Relaxed crystal structures

SnS3 (P21/m), relaxed in r2SCAN+rVV10:
{"group": "P2_1/m", "cell": {"a": 6.308, "b": 3.674, "c": 17.064, "beta": 98.91}, "sites": [["Sn", "2e", 0.1759, 0.25, 0.3229], ["Sn", "2e", 0.323, 0.25, 0.6767], ["S", "2e", 0.0267, 0.25, 0.7643], ["S", "2e", 0.4737, 0.25, 0.2364], ["S", "2e", 0.6209, 0.25, 0.5901], ["S", "2e", 0.6451, 0.25, 0.9474], ["S", "2e", 0.6748, 0.25, 0.0589], ["S", "2e", 0.8797, 0.25, 0.4102]]}

SnS3 (P21/m), relaxed in r2SCAN+rVV10:
{"group": "P2_1/m", "cell": {"a": 12.634, "b": 3.671, "c": 11.192, "beta": 104.18}, "sites": [["Sn", "2e", 0.8738, 0.25, 0.4975], ["Sn", "2e", 0.3755, 0.25, 0.5018], ["S", "2e", 0.014, 0.25, 0.3665], ["S", "2e", 0.5113, 0.25, 0.3642], ["S", "2e", 0.2382, 0.25, 0.6378], ["S", "2e", 0.7373, 0.25, 0.6332], ["S", "2e", 0.0942, 0.25, 0.0919], ["S", "2e", 0.0655, 0.25, 0.9186]]}

SnS3 (P21/m), relaxed in r2SCAN+rVV10:
{"group": "P2_1/m", "cell": {"a": 12.627, "b": 3.672, "c": 12.269, "beta": 118.29}, "sites": [["Sn", "2e", 0.1264, 0.25, 0.5035], ["Sn", "2e", 0.6227, 0.25, 0.4953], ["S", "2e", 0.2316, 0.25, 0.3691], ["S", "2e", 0.7279, 0.25, 0.3604], ["S", "2e", 0.5241, 0.25, 0.6374], ["S", "2e", 0.0184, 0.25, 0.6348], ["S", "2e", 0.9654, 0.25, 0.0903], ["S", "2e", 0.8798, 0.25, 0.9161]]}

SnS3 (P21/m), relaxed in r2SCAN+rVV10:
{"group": "P2_1/m", "cell": {"a": 6.31, "b": 3.68, "c": 17.247, "beta": 91.61}, "sites": [["Sn", "2e", 0.2372, 0.25, 0.3273], ["Sn", "2e", 0.2625, 0.25, 0.6733], ["S", "2e", 0.5635, 0.25, 0.2416], ["S", "2e", 0.9094, 0.25, 0.4119], ["S", "2e", 0.5886, 0.25, 0.5881], ["S", "2e", 0.9347, 0.25, 0.7576], ["S", "2e", 0.1848, 0.25, 0.0439], ["S", "2e", 0.8961, 0.25, 0.0687]]}
